Relaxed point defects in Ba5Sn4O13 (P4/mmm)

Each is one defect in a periodic cell, named by the atoms that it adds and removes. Nearby atoms may have rearranged, and its site needn't be the most stable one. Unless it was free, the lattice is the bulk crystal's, which may come from another functional.

O in place of one Ba atom (Ba79O209Sn64, charge -2), loosely relaxed in r2SCAN:
352
Lattice="8.2783 8.2783 0 -8.2783 8.2783 0 0 0 38.1086" pbc="T T T"
Sn 0.031 4.115 0.034
Sn -8.249 8.301 0.033
Sn -4.155 8.298 0.021
O 2.073 8.283 -0.003
O 0.007 10.347 -0.002
O 4.141 10.347 0.001
Sn -4.156 12.397 0.02
O 2.074 12.411 -0.002
Ba -1.998 2.068 1.931
Ba 2.078 6.141 1.927
Ba -2.061 6.213 1.915
Ba -6.201 6.28 1.928
Ba -2.162 10.342 1.939
Ba 2.073 10.348 1.932
Ba -2.062 14.486 1.919
O 4.301 4.308 2.038
O -3.969 8.108 2.037
O -4.136 4.141 2.066
O -0.128 4.269 2.066
O 0.01 8.283 2.065
O 4.14 8.277 2.065
O 0.008 12.412 2.066
O -0.127 16.427 2.064
O -5.479 10.274 3.704
O -2.067 2.073 4.614
Ba 4.078 4.109 4.602
Ba -0.013 4.162 4.641
O -2.069 6.197 4.614
O 2.059 6.206 4.615
O 6.205 6.218 4.606
Ba -8.258 8.289 4.629
Ba -4.145 8.255 4.622
O -2.026 10.348 4.609
O 2.056 10.349 4.607
O 2.064 14.483 4.613
O 1.712 2.122 4.722
Ba -4.143 4.147 4.699
Ba -0.022 8.279 4.696
Ba 4.141 8.267 4.697
Ba -0.023 12.424 4.695
Sn 6.196 6.205 6.641
O -4.173 10.345 6.645
Sn -2.088 10.349 6.645
Sn -2.068 2.071 6.658
O -2.075 4.14 6.71
Sn -6.215 6.214 6.657
O -4.148 6.189 6.737
Sn -2.08 6.214 6.654
O -0.007 6.215 6.712
Sn 2.065 6.204 6.66
O 4.13 6.231 6.732
O -6.216 8.286 6.721
O -2.078 8.282 6.723
O 2.058 8.279 6.7
O 6.209 8.281 6.704
O -0.007 10.35 6.729
Sn 2.062 10.349 6.655
O 4.135 10.348 6.698
O -2.084 12.415 6.712
O 2.058 12.418 6.705
O -0.007 14.486 6.706
O -0.002 2.075 6.763
Sn 2.059 2.073 6.769
O 2.063 4.138 6.757
Ba -0.021 4.159 8.738
Ba 4.147 4.158 8.728
O -2.068 6.207 8.748
O 6.21 6.212 8.742
Ba -4.134 8.266 8.731
Ba -0.008 8.279 8.724
Ba 4.133 8.281 8.723
Ba 8.255 8.261 8.736
O 2.074 10.348 8.745
O 6.189 10.349 8.749
O -2.114 10.352 8.739
Ba -0.01 12.421 8.72
Ba 4.132 12.416 8.726
O 2.053 14.489 8.749
O 2.055 6.222 8.752
O -6.184 10.341 8.8
O -0.005 2.071 10.825
Sn 2.066 2.07 10.833
O -2.075 4.141 10.828
O 2.064 4.141 10.835
O -4.144 6.213 10.818
Sn -2.074 6.211 10.795
O -0.006 6.211 10.835
Sn 2.064 6.212 10.796
O 4.135 6.208 10.819
Sn 6.204 6.21 10.792
O -6.214 8.278 10.84
O -2.076 8.281 10.821
O 2.064 8.282 10.83
O 6.204 8.279 10.826
Sn -2.079 10.35 10.792
Sn 2.065 10.349 10.792
O 4.134 10.349 10.836
Sn 6.203 10.349 10.795
O -0.008 10.35 10.807
O -2.075 12.419 10.823
O 2.064 12.418 10.826
O -0.006 14.487 10.832
Sn 2.064 14.489 10.795
O -4.144 10.35 10.855
O -2.07 2.07 12.871
O 2.058 2.072 12.89
Ba -0.007 4.143 12.859
Ba 4.137 4.144 12.858
O -2.079 6.212 12.87
O 2.069 6.212 12.872
O 6.201 6.209 12.869
Ba -4.141 8.278 12.858
Ba -0.005 8.283 12.851
Ba 4.133 8.281 12.851
Ba 8.271 8.277 12.858
O -2.063 10.35 12.87
O 2.056 10.35 12.869
Ba -0.005 12.417 12.851
Ba 4.133 12.418 12.851
O 2.069 14.485 12.871
O -0.004 2.071 14.948
Sn 2.066 2.071 14.935
O -2.074 4.141 14.94
O 2.066 4.141 14.944
O -4.143 6.21 14.944
Sn -2.073 6.21 14.925
O -0.004 6.211 14.938
Sn 2.066 6.211 14.925
O 4.136 6.211 14.943
Sn 6.205 6.21 14.924
O -6.212 8.279 14.944
O -2.074 8.28 14.941
O 2.066 8.28 14.94
O 6.204 8.28 14.939
O -4.142 10.35 14.939
Sn -2.072 10.349 14.925
O -0.003 10.349 14.945
Sn 2.066 10.349 14.924
O 4.135 10.35 14.935
Sn 6.206 10.349 14.925
O -2.074 12.419 14.941
O 2.066 12.418 14.94
O -0.004 14.488 14.938
Sn 2.066 14.488 14.925
O 2.069 2.071 16.997
Ba -0.004 4.142 16.985
Ba 4.137 4.141 16.985
O -2.071 6.21 16.992
O 2.065 6.211 16.992
O 6.207 6.211 16.991
Ba -4.141 8.279 16.986
Ba -0.003 8.28 16.983
Ba 4.136 8.28 16.983
Ba 8.274 8.279 16.985
O -2.074 10.349 16.992
O 2.069 10.35 16.991
O 6.203 10.349 16.992
Ba -0.003 12.419 16.983
Ba 4.136 12.419 16.983
O 2.065 14.487 16.992
Sn -2.072 2.071 19.051
O -0.002 2.071 19.054
Sn 2.068 2.071 19.055
O -2.072 4.14 19.054
O 2.068 4.141 19.056
Sn -6.211 6.21 19.051
O -4.141 6.21 19.053
Sn -2.072 6.21 19.051
O -0.002 6.21 19.055
Sn 2.068 6.21 19.051
O 4.137 6.21 19.053
Sn 6.207 6.21 19.051
O -6.211 8.279 19.055
O -2.071 8.28 19.054
O 2.068 8.28 19.054
O 6.207 8.28 19.054
O -4.141 10.349 19.057
Sn -2.072 10.349 19.051
O -0.002 10.349 19.053
Sn 2.068 10.349 19.051
O 4.137 10.349 19.055
O -2.071 12.419 19.054
O 2.068 12.419 19.055
O -0.002 14.488 19.055
Ba -0.002 0.001 21.118
O -2.071 2.071 21.114
O 2.067 2.071 21.116
Ba -4.141 4.141 21.117
Ba -0.002 4.141 21.118
Ba 4.138 4.141 21.117
O -6.21 6.21 21.114
O -2.072 6.21 21.114
O 2.068 6.211 21.114
O 6.207 6.21 21.114
Ba -4.14 8.279 21.117
Ba -0.002 8.28 21.117
Ba 4.137 8.28 21.117
O -2.07 10.35 21.114
O 2.067 10.349 21.114
Ba -0.002 12.419 21.117
Sn -2.071 2.071 23.179
O -0.001 2.071 23.17
Sn 2.069 2.071 23.18
O -2.071 4.14 23.169
O 2.068 4.14 23.169
Sn -6.21 6.21 23.179
O -4.14 6.21 23.17
Sn -2.07 6.21 23.179
O -0.001 6.21 23.169
Sn 2.069 6.21 23.179
O 4.138 6.21 23.17
Sn 6.208 6.21 23.179
O -6.21 8.28 23.169
O -2.071 8.28 23.169
O 2.068 8.28 23.17
O 6.207 8.28 23.169
O -4.14 10.349 23.168
Sn -2.07 10.349 23.179
O -0.001 10.349 23.17
Sn 2.069 10.349 23.179
O 4.138 10.349 23.169
O -2.071 12.419 23.169
O 2.068 12.419 23.17
O -0.001 14.488 23.169
Ba 0 0.001 25.247
O -2.07 2.071 25.235
O 2.069 2.07 25.236
Ba -4.14 4.14 25.246
Ba 0 4.141 25.246
Ba 4.139 4.14 25.247
O -6.209 6.21 25.235
O -2.07 6.21 25.235
O 2.069 6.21 25.235
O 6.208 6.21 25.235
Ba -4.14 8.28 25.247
Ba -0.001 8.279 25.246
Ba 4.139 8.28 25.246
O -2.071 10.349 25.235
O 2.069 10.349 25.235
Ba -0.001 12.419 25.246
Sn -2.069 2.071 27.306
O 0 2.071 27.281
Sn 2.069 2.071 27.307
O -2.07 4.14 27.282
O 2.069 4.14 27.282
Sn -6.209 6.21 27.306
O -4.139 6.21 27.282
Sn -2.07 6.21 27.306
O 0 6.21 27.282
Sn 2.069 6.21 27.306
O 4.139 6.21 27.282
Sn 6.209 6.21 27.306
O -6.209 8.279 27.283
O -2.069 8.28 27.282
O 2.069 8.279 27.282
O 6.208 8.28 27.282
O -4.139 10.349 27.284
Sn -2.07 10.349 27.306
O 0 10.349 27.281
Sn 2.07 10.349 27.305
O 4.139 10.349 27.282
O -2.07 12.419 27.282
O 2.069 12.419 27.282
O 0 14.488 27.282
Ba 0.001 0.001 29.367
O -2.068 2.07 29.355
O 2.069 2.071 29.356
Ba -4.138 4.141 29.364
Ba 0.001 4.14 29.367
Ba 4.139 4.14 29.366
O -6.208 6.21 29.355
O -2.069 6.21 29.354
O 2.07 6.208 29.355
O 6.209 6.21 29.354
Ba -4.139 8.28 29.367
Ba 0 8.278 29.364
Ba 4.14 8.278 29.365
O -2.07 10.348 29.354
O 2.071 10.349 29.354
Ba -0.001 12.419 29.364
Sn -2.067 2.07 31.437
O 0.002 2.07 31.389
Sn 2.071 2.07 31.443
O -2.069 4.139 31.386
O 2.07 4.139 31.389
Sn -6.208 6.211 31.437
O -4.138 6.21 31.386
Sn -2.069 6.209 31.439
O 0.001 6.209 31.387
Sn 2.07 6.208 31.437
O 4.14 6.209 31.386
Sn 6.209 6.209 31.439
O -6.209 8.28 31.388
O -2.069 8.278 31.386
O 2.07 8.279 31.386
O 6.209 8.278 31.387
O -4.14 10.348 31.386
Sn -2.07 10.348 31.437
O 0.001 10.349 31.386
Sn 2.07 10.348 31.436
O 4.14 10.349 31.388
O -2.069 12.418 31.386
O 2.07 12.418 31.387
O 0.001 14.487 31.386
Ba -4.135 4.14 33.391
Ba 0.007 4.132 33.412
Ba -8.271 8.284 33.412
Ba -4.144 8.284 33.41
Ba 0.003 8.279 33.391
Ba 4.141 8.277 33.391
Ba -4.143 12.41 33.411
Ba 0.001 12.416 33.391
O -2.068 2.07 33.479
O 2.07 2.07 33.492
O -6.208 6.209 33.479
O -2.068 6.21 33.484
O 2.07 6.208 33.479
O 6.21 6.209 33.484
O -2.07 10.348 33.478
O 2.072 10.349 33.481
O 0.007 4.135 36.029
O -8.271 8.281 36.029
O -4.141 8.282 36.021
O 0.034 8.297 36.001
O 4.123 8.31 36.001
O -4.14 12.411 36.021
O 0.034 12.394 36.003
O 4.123 12.384 36.001
Ba -2.058 2.07 36.17
Ba -6.205 6.21 36.169
Ba -2.063 6.204 36.178
Ba 2.073 6.204 36.169
Ba -2.069 10.348 36.167
Ba 2.074 10.347 36.164
Ba -2.062 14.489 36.178
Ba -6.202 10.348 36.258
O -0.075 2.068 38.05
O 2.076 4.223 38.046
O -4.135 6.194 38.036
O 4.143 6.221 38.035
O -6.203 8.193 38.047
O -2.053 8.278 38.034
O -4.052 10.347 38.047
O -2.054 12.415 38.039
Sn -4.132 4.139 38.093
O -2.071 4.135 38.059
O 0.009 6.215 38.056
Sn 0.002 8.276 38.094
Sn 4.146 8.277 38.093
O 6.206 8.282 38.056
Sn 0.002 12.418 38.096
O 0.009 14.479 38.055

O in place of one Ba atom (Ba79O209Sn64, charge -1, atomic moments summing to 0.9 μB), relaxed in r2SCAN:
352
Lattice="8.2783 8.2783 0 -8.2783 8.2783 0 0 0 38.1086" pbc="T T T"
Sn 0.019 0.024 0.036
Sn 0.02 4.115 0.037
Sn 4.106 4.115 0.034
Sn -4.171 8.302 0.033
Sn -0.009 8.278 -0.004
O 2.064 8.286 0.002
O -0.002 10.349 0.008
O 4.127 10.348 -0.001
O 2.064 12.411 0.002
Ba -2.025 2.068 1.925
Ba -2.073 6.207 1.903
Ba 2.065 6.158 1.926
Ba 6.205 6.216 1.904
Ba -6.213 6.257 1.926
Ba -2.139 10.346 1.935
Ba 2.062 10.351 1.931
O -0.142 4.276 2.08
O 4.269 4.284 2.079
O -4.01 8.132 2.077
O 8.139 8.141 2.079
O 0.003 8.281 2.083
O 4.128 8.287 2.079
O -0.001 12.418 2.082
O 4.131 12.411 2.079
O -5.558 10.337 3.525
O 1.792 2.082 4.521
O -2.072 2.071 4.615
O -6.202 6.209 4.617
O -2.079 6.217 4.627
O 2.075 6.212 4.617
O 6.2 6.204 4.627
O -2.029 10.349 4.621
O 2.065 10.35 4.622
Ba -0.051 4.19 4.652
Ba 4.183 4.183 4.663
Ba -4.09 8.234 4.663
Ba 8.229 8.235 4.65
Ba 0.002 8.288 4.702
Ba 4.135 8.281 4.701
Ba 0.004 12.412 4.701
Ba 4.133 12.418 4.701
O 0.039 2.072 6.646
O 2.072 4.109 6.64
O -6.206 8.314 6.633
O -4.175 10.35 6.596
Sn -2.061 2.072 6.653
O -2.063 4.139 6.707
Sn -6.209 6.217 6.656
O -4.142 6.21 6.726
Sn -2.07 6.211 6.672
O 0.002 6.21 6.706
Sn 2.07 6.206 6.657
O 4.137 6.212 6.726
Sn 6.208 6.211 6.671
O -2.075 8.284 6.717
O 2.07 8.278 6.712
O 6.216 8.283 6.709
Sn -2.07 10.35 6.657
O 0.001 10.35 6.735
Sn 2.071 10.35 6.669
O 4.143 10.35 6.706
O -2.075 12.416 6.714
O 2.07 12.422 6.714
O 0.002 14.492 6.704
Sn -6.202 10.351 6.783
O -2.037 2.073 8.735
Ba -4.14 4.139 8.736
O -6.219 6.25 8.736
O -2.06 6.207 8.747
O 2.061 6.175 8.737
Ba 0.002 8.283 8.738
Ba 4.139 8.283 8.737
O 2.083 10.348 8.745
O -2.127 10.352 8.734
Ba 0.003 12.419 8.738
O -2.06 14.49 8.746
Ba -0.014 4.156 8.753
Ba 4.155 4.16 8.755
Ba -4.123 8.262 8.755
Ba 8.265 8.266 8.752
O -6.191 10.348 8.796
Sn -2.065 2.071 10.795
O 0.003 2.071 10.821
Sn 2.071 2.071 10.84
O -2.066 4.14 10.809
O 2.071 4.14 10.829
Sn -6.209 6.213 10.796
O -4.139 6.213 10.799
Sn -2.068 6.21 10.798
O 0.001 6.208 10.816
Sn 2.07 6.208 10.796
O 4.14 6.208 10.8
Sn 6.21 6.211 10.798
O -6.207 8.281 10.832
O -2.071 8.28 10.805
O 2.07 8.277 10.802
O 6.212 8.281 10.807
O -4.14 10.349 10.84
Sn -2.073 10.35 10.795
O -0.004 10.35 10.786
Sn 2.071 10.35 10.79
O 4.144 10.35 10.809
O -2.071 12.419 10.808
O 2.07 12.422 10.799
O 0.001 14.491 10.816
O -2.067 2.07 12.864
O 2.062 2.073 12.884
Ba -4.14 4.139 12.857
Ba -0.003 4.144 12.866
Ba 4.143 4.144 12.866
O -6.202 6.202 12.864
O -2.076 6.211 12.864
O 2.076 6.214 12.864
O 6.203 6.211 12.864
Ba -4.135 8.276 12.867
Ba 0.002 8.281 12.857
Ba 4.139 8.281 12.857
Ba 8.275 8.277 12.866
O -2.054 10.348 12.864
O 2.062 10.351 12.856
Ba 0.001 12.418 12.857
Sn -2.07 2.071 14.925
O -0.001 2.071 14.934
Sn 2.07 2.071 14.934
O -2.07 4.141 14.924
O 2.07 4.141 14.928
Sn -6.208 6.209 14.925
O -4.139 6.209 14.929
Sn -2.07 6.21 14.927
O 0 6.211 14.918
Sn 2.07 6.21 14.925
O 4.14 6.211 14.929
Sn 6.209 6.21 14.927
O -6.208 8.278 14.924
O -2.069 8.279 14.926
O 2.07 8.28 14.921
O 6.209 8.279 14.925
O -4.138 10.349 14.916
Sn -2.069 10.349 14.925
O 0.001 10.349 14.929
Sn 2.069 10.349 14.924
O 4.138 10.349 14.915
O -2.069 12.419 14.924
O 2.07 12.417 14.924
O 0 14.488 14.918
Ba 0 0.001 16.99
Ba -4.14 4.14 16.988
Ba 0 4.14 16.99
Ba 4.139 4.141 16.99
O -2.065 6.209 16.988
O 2.065 6.212 16.987
Ba -4.139 8.278 16.99
Ba 0 8.28 16.988
Ba 4.139 8.28 16.987
O -6.202 10.347 16.991
O -2.075 10.35 16.987
O 2.075 10.347 16.986
O 6.202 10.35 16.987
Ba 0 12.418 16.987
O -2.065 14.487 16.988
O 2.065 14.488 16.987
O -0.001 2.07 19.044
O -2.07 4.14 19.048
O 2.069 4.14 19.048
O -4.14 6.209 19.042
O 4.139 6.209 19.042
O -2.07 8.279 19.046
O 2.069 8.279 19.048
O 6.208 8.279 19.046
O 0 10.349 19.041
O -2.07 12.418 19.047
O 2.069 12.418 19.045
Sn -2.07 2.07 19.054
Sn 2.069 2.07 19.058
Sn -6.209 6.209 19.054
Sn -2.07 6.21 19.055
O 0 6.209 19.051
Sn 2.069 6.21 19.054
Sn 6.208 6.21 19.055
O -6.209 8.279 19.05
O -4.139 10.349 19.056
Sn -2.07 10.349 19.054
Sn 2.069 10.349 19.053
O 4.139 10.349 19.051
O 0 14.488 19.051
Ba -0.001 0 21.125
O -2.067 2.069 21.114
O 2.064 2.071 21.116
Ba -4.14 4.14 21.125
Ba -0.001 4.14 21.126
Ba 4.139 4.14 21.125
O -6.206 6.207 21.114
O -2.073 6.21 21.115
O 2.073 6.209 21.114
O 6.205 6.21 21.115
Ba -4.14 8.279 21.126
Ba -0.001 8.279 21.125
Ba 4.138 8.279 21.125
O -2.064 10.348 21.114
O 2.065 10.349 21.114
Ba -0.001 12.418 21.125
Sn -2.07 2.07 23.182
O -0.001 2.07 23.174
Sn 2.069 2.07 23.183
O -2.071 4.14 23.17
O 2.068 4.139 23.17
Sn -6.21 6.209 23.182
O -4.14 6.209 23.176
Sn -2.071 6.209 23.182
O -0.001 6.209 23.167
Sn 2.069 6.209 23.182
O 4.138 6.209 23.176
Sn 6.208 6.209 23.182
O -6.21 8.279 23.168
O -2.071 8.279 23.173
O 2.068 8.279 23.17
O 6.207 8.279 23.172
O -4.14 10.348 23.162
Sn -2.071 10.348 23.182
O -0.001 10.349 23.177
Sn 2.069 10.348 23.181
O 4.138 10.348 23.167
O -2.071 12.418 23.171
O 2.068 12.418 23.173
O -0.001 14.488 23.167
O -6.213 6.212 25.237
O -2.068 6.208 25.238
O 2.065 6.208 25.237
O 6.21 6.209 25.238
O -6.206 10.347 25.239
O -2.078 10.348 25.237
O 2.072 10.347 25.237
O 6.206 10.348 25.237
Ba -0.001 0 25.254
Ba -4.141 4.139 25.253
Ba -0.001 4.139 25.254
Ba 4.137 4.139 25.254
Ba -4.141 8.278 25.254
Ba -0.002 8.278 25.253
Ba 4.138 8.278 25.253
Ba -0.002 12.417 25.253
O -0.002 2.069 27.285
Sn 2.068 2.069 27.313
O -2.072 4.139 27.286
O 2.067 4.139 27.288
O -4.141 6.208 27.282
Sn -2.071 6.209 27.31
O -0.002 6.209 27.288
Sn 2.068 6.208 27.309
O 4.137 6.209 27.282
Sn 6.207 6.209 27.31
O -6.211 8.278 27.29
O -2.072 8.278 27.284
O 2.068 8.278 27.285
O 6.207 8.278 27.285
O -4.141 10.348 27.294
Sn -2.072 10.348 27.309
O -0.002 10.348 27.28
Sn 2.068 10.348 27.308
O 4.137 10.348 27.287
Sn 6.207 10.348 27.309
O -2.072 12.417 27.285
O 2.067 12.417 27.283
O -0.002 14.487 27.288
Sn 2.068 14.487 27.309
O 2.064 2.07 29.36
Ba -4.141 4.139 29.363
Ba -0.002 4.138 29.366
Ba 4.136 4.138 29.366
O -2.074 6.209 29.358
O 2.069 6.21 29.357
O 6.205 6.208 29.358
Ba -4.142 8.278 29.365
Ba -0.003 8.277 29.363
Ba 4.138 8.277 29.363
Ba 8.276 8.278 29.366
O -2.067 10.347 29.357
O 2.065 10.348 29.356
O 6.207 10.347 29.357
Ba -0.003 12.418 29.363
O 2.069 14.484 29.357
Sn -2.071 2.069 31.436
O -0.002 2.069 31.395
Sn 2.066 2.069 31.444
O -2.072 4.139 31.394
O 2.067 4.138 31.393
O -4.141 6.209 31.396
Sn -2.072 6.208 31.44
O -0.003 6.208 31.393
Sn 2.067 6.207 31.437
O 4.137 6.208 31.396
Sn 6.206 6.209 31.441
O -6.212 8.279 31.392
O -2.072 8.278 31.395
O 2.067 8.278 31.394
O 6.207 8.278 31.394
O -4.143 10.347 31.389
Sn -2.073 10.347 31.437
O -0.002 10.348 31.397
Sn 2.067 10.348 31.436
O 4.137 10.348 31.392
O -2.072 12.417 31.395
O 2.067 12.417 31.394
O -0.003 14.487 31.393
Sn 2.067 14.488 31.437
Ba 0.001 0.007 33.401
Ba 0.006 4.131 33.401
Ba 4.126 4.131 33.401
Ba -4.147 8.285 33.401
Ba -0.006 8.278 33.383
Ba 4.139 8.277 33.383
Ba -0.002 12.417 33.384
Ba 4.135 12.418 33.383
O -2.071 2.072 33.482
O 2.068 2.067 33.495
O -6.213 6.213 33.483
O -2.07 6.207 33.489
O 2.065 6.208 33.483
O 6.208 6.206 33.49
O -2.076 10.35 33.483
O 2.069 10.346 33.485
O 0.005 0.005 36.039
O 0 4.135 36.04
O -4.151 8.288 36.038
O 0.009 8.294 36.019
O 4.115 8.293 36.015
O -4.146 12.409 36.038
O 0.004 12.401 36.018
O 4.121 12.401 36.015
Ba -2.068 2.067 36.162
Ba -2.075 6.212 36.176
Ba 2.064 6.203 36.162
Ba 6.202 6.211 36.177
Ba -2.079 10.345 36.165
Ba 2.061 10.351 36.158
Ba 2.064 14.488 36.162
Ba 2.061 2.072 36.254
O -0.091 2.07 38.066
O -2.081 4.138 38.074
O 2.064 4.228 38.064
O -4.146 6.203 38.073
O -0.006 6.216 38.075
O 4.133 6.215 38.077
O -6.214 8.189 38.064
O -2.072 8.28 38.082
Sn 4.136 8.278 38.099
O 6.197 8.28 38.073
O -4.062 10.348 38.069
O -2.072 12.417 38.083
Sn -0.009 12.418 38.105
Sn 4.135 12.419 38.099
O -0.006 14.48 38.073
